Relaxed surfaces of ZrMnGe (Pnma)

Miller indices refer to the conventional cell with roughly a = 6.7 Å, b = 3.8 Å, c = 7.8 Å. A slab's termination, or an adsorbate's site, needn't be the most stable one. Unless it was free, the lattice is the bulk crystal's, which may come from another functional.

A (101) slab (12 Ge, 12 Mn and 12 Zr atoms), relaxed in r2SCAN:
36
Lattice="3.9115 0 0 0 10.3054 0 0 0 28.8236" pbc="T T F"
Ge 0.978 7.891 7.464
Zr 2.934 9.834 7.71
Zr 0.978 5.137 7.954
Mn 2.934 2.815 8.354
Ge 0.978 1.221 8.717
Mn 2.934 7.151 8.887
Mn 0.978 9.118 9.758
Ge 2.934 4.812 9.905
Mn 0.978 3.249 10.329
Zr 2.934 0.931 10.838
Zr 0.978 6.327 11.131
Ge 2.934 8.375 11.165
Ge 0.978 1.927 12.556
Zr 2.934 3.977 12.63
Zr 0.978 9.362 12.886
Mn 2.934 7.045 13.384
Ge 0.978 5.516 13.891
Mn 2.934 1.166 13.983
Mn 0.978 3.12 14.841
Ge 2.934 9.075 14.933
Mn 0.978 7.546 15.44
Zr 2.934 5.229 15.938
Zr 0.978 0.308 16.193
Ge 2.934 2.358 16.268
Ge 0.978 6.215 17.659
Zr 2.934 8.264 17.692
Zr 0.978 3.355 17.985
Mn 2.934 1.037 18.495
Ge 0.978 9.779 18.918
Mn 2.934 5.473 19.066
Mn 0.978 7.44 19.936
Ge 2.934 3.064 20.107
Mn 0.978 1.47 20.469
Zr 2.934 9.454 20.87
Zr 0.978 4.757 21.113
Ge 2.934 6.7 21.36

A (210) slab (20 Ge, 20 Mn and 20 Zr atoms), relaxed in r2SCAN:
60
Lattice="7.8762 0 0 0 10.2648 0 0 0 26.578" pbc="T T F"
Ge 2.915 2.598 7.443
Ge 1.023 7.731 7.443
Zr 1.456 5 7.869
Zr 2.482 10.132 7.869
Mn 0.492 2.027 8.109
Mn 3.446 7.16 8.109
Mn 4.375 4.537 8.277
Mn 7.439 9.669 8.277
Zr 5.261 1.625 8.766
Ge 6.84 3.965 8.754
Zr 6.553 6.757 8.766
Ge 4.974 9.098 8.754
Ge 1.03 0.428 10.102
Ge 2.909 5.56 10.102
Zr 2.578 2.805 10.287
Zr 1.36 7.937 10.287
Mn 0.442 4.988 10.635
Mn 3.496 10.121 10.635
Mn 7.396 2.34 10.791
Mn 4.419 7.472 10.791
Zr 5.326 4.521 11.242
Zr 6.488 9.653 11.242
Ge 4.967 1.761 11.476
Ge 6.847 6.893 11.476
Ge 1.014 3.388 12.57
Ge 2.924 8.52 12.57
Zr 1.38 0.633 12.815
Zr 2.558 5.765 12.815
Mn 3.465 2.849 13.2
Mn 0.473 7.982 13.2
Mn 4.411 0.132 13.378
Mn 7.403 5.264 13.378
Zr 6.496 2.348 13.763
Zr 5.318 7.48 13.763
Ge 4.952 4.726 14.008
Ge 6.862 9.858 14.008
Ge 2.909 1.22 15.102
Ge 1.029 6.353 15.102
Zr 1.388 3.593 15.336
Zr 2.55 8.725 15.336
Mn 0.481 0.641 15.787
Mn 3.458 5.774 15.787
Mn 4.38 3.125 15.943
Mn 7.434 8.258 15.943
Zr 5.298 0.176 16.291
Zr 6.516 5.308 16.291
Ge 6.847 2.553 16.476
Ge 4.968 7.685 16.476
Zr 2.615 1.357 17.812
Ge 2.902 4.148 17.824
Zr 1.323 6.489 17.812
Ge 1.036 9.28 17.824
Mn 0.437 3.577 18.301
Mn 3.501 8.709 18.301
Mn 7.384 0.954 18.47
Mn 4.43 6.086 18.47
Zr 5.394 3.114 18.709
Zr 6.42 8.246 18.709
Ge 4.961 0.383 19.135
Ge 6.853 5.515 19.135

A (112) slab (20 Ge, 20 Mn and 20 Zr atoms), relaxed in r2SCAN:
60
Lattice="7.7114 0 0 3.9681 10.3676 0 0 0 26.6444" pbc="T T F"
Ge 6.805 4.582 7.464
Ge 2.122 2.151 7.575
Mn 8.353 6.536 7.622
Zr 4.242 3.833 8.013
Mn 5.541 10.097 8.113
Mn 4.271 0.868 8.221
Zr 10.46 8.978 8.192
Zr 7.16 1.895 8.434
Zr 5.57 6.951 8.611
Ge 7.724 8.789 8.586
Ge 2.938 6.23 8.68
Mn 9.018 4.216 8.826
Mn 6.501 4.534 10.025
Ge 5.018 2.464 10.193
Ge 4.132 10.289 10.238
Zr 2.304 1.758 10.457
Zr 8.465 6.811 10.575
Mn 3.601 7.846 10.692
Mn 6.324 9.067 10.738
Zr 9.151 10.093 10.918
Zr 3.589 4.829 11.081
Ge 5.784 6.651 11.341
Ge 8.639 4.11 11.371
Mn 7.162 2.057 11.492
Mn 4.51 2.319 12.647
Ge 3.022 0.273 12.683
Ge 9.858 8.103 12.747
Zr 4.314 9.91 13.018
Zr 6.478 4.631 13.133
Mn 9.361 5.685 13.285
Mn 4.303 6.875 13.359
Zr 7.185 7.929 13.512
Zr 1.638 2.65 13.626
Ge 3.806 4.457 13.897
Ge 6.674 1.919 13.962
Mn 9.153 10.241 13.998
Mn 2.533 0.135 15.153
Ge 7.879 5.909 15.303
Ge 5.024 8.449 15.273
Zr 10.075 7.731 15.563
Zr 4.513 2.467 15.726
Mn 7.34 3.493 15.906
Mn 2.351 4.714 15.952
Zr 5.199 5.749 16.069
Zr 7.392 0.435 16.187
Ge 1.82 2.271 16.406
Ge 8.646 10.095 16.451
Mn 7.163 8.026 16.619
Mn 4.646 8.344 17.818
Zr 8.093 5.609 18.033
Ge 3.015 6.33 17.964
Ge 5.94 3.771 18.058
Zr 2.536 0.297 18.211
Mn 5.425 1.324 18.423
Mn 8.123 2.462 18.532
Zr 3.203 3.582 18.453
Zr 9.421 8.727 18.632
Mn 5.311 6.024 19.022
Ge 7.573 0.041 19.07
Ge 6.859 7.977 19.18

A (001) slab (8 Ge, 8 Mn and 8 Zr atoms, net moment 0.6 μB), relaxed in r2SCAN with the first 10 atoms held:
24
Lattice="3.9115 0 0 0 6.6458 0 0 0 30.2154" pbc="T T F"
Mn 0.978 0.962 12.393
Ge 0.978 5.104 12.929
Zr 2.934 3.152 13.299
Zr 2.934 6.475 14.47
Ge 0.978 1.781 14.839
Mn 0.978 4.284 15.376
Mn 2.934 2.361 16.331
Ge 2.934 4.865 16.868
Zr 0.978 0.171 17.237
Zr 0.978 3.493 18.408
Mn 0.978 3.755 7.604
Mn 2.934 2.302 8.466
Ge 2.934 4.897 8.901
Zr 0.978 0.197 9.346
Zr 0.978 3.494 10.55
Ge 2.934 1.524 10.912
Mn 2.934 5.674 11.391
Ge 2.934 1.542 18.769
Mn 2.934 5.66 19.314
Mn 0.978 0.899 20.208
Ge 0.978 5.09 20.893
Zr 2.934 3.089 21.172
Zr 2.934 6.599 22.233
Ge 0.978 1.753 22.614

A (013) slab (20 Ge, 20 Mn and 20 Zr atoms), relaxed in r2SCAN:
60
Lattice="6.6458 0 0 0 14.1327 0 0 0 24.6924" pbc="T T F"
Ge 1.682 1.747 7.584
Ge 1.641 8.813 7.584
Zr 0.181 6.434 7.673
Zr 3.142 13.5 7.673
Mn 2.349 4.218 7.892
Mn 0.974 11.284 7.891
Mn 4.219 2.101 8.065
Mn 5.749 9.168 8.065
Ge 4.856 4.619 8.181
Ge 5.113 11.685 8.181
Zr 3.501 7.015 8.56
Zr 6.468 14.082 8.56
Zr 0.163 3.156 9.589
Zr 3.159 10.223 9.59
Ge 1.528 5.668 9.915
Ge 1.795 12.734 9.915
Mn 2.345 1.096 10.014
Mn 0.978 8.163 10.014
Mn 5.672 5.957 10.315
Mn 4.296 13.024 10.315
Ge 4.862 1.37 10.454
Ge 5.106 8.436 10.454
Zr 3.511 3.846 10.671
Zr 6.458 10.912 10.671
Zr 3.165 7.03 11.87
Zr 0.158 14.096 11.87
Ge 1.528 2.444 12.026
Ge 1.795 9.51 12.026
Mn 0.957 4.887 12.221
Mn 2.366 11.953 12.221
Mn 5.689 2.75 12.472
Mn 4.28 9.817 12.472
Ge 5.117 5.193 12.667
Ge 4.851 12.26 12.667
Zr 3.481 0.608 12.823
Zr 6.488 7.674 12.823
Zr 3.135 3.791 14.022
Zr 0.188 10.858 14.022
Ge 1.783 6.267 14.239
Ge 1.539 13.334 14.239
Mn 0.973 1.68 14.378
Mn 2.35 8.746 14.378
Mn 4.301 6.541 14.678
Mn 5.668 13.607 14.678
Ge 5.118 1.969 14.778
Ge 4.851 9.036 14.778
Zr 6.482 4.481 15.103
Zr 3.486 11.547 15.103
Zr 3.145 0.622 16.133
Zr 0.178 7.688 16.132
Ge 1.79 3.018 16.512
Ge 1.533 10.084 16.512
Mn 2.426 5.536 16.627
Mn 0.897 12.602 16.628
Mn 4.297 3.419 16.801
Mn 5.672 10.486 16.801
Zr 6.465 1.204 17.019
Zr 3.504 8.27 17.019
Ge 4.964 5.89 17.108
Ge 5.005 12.957 17.109
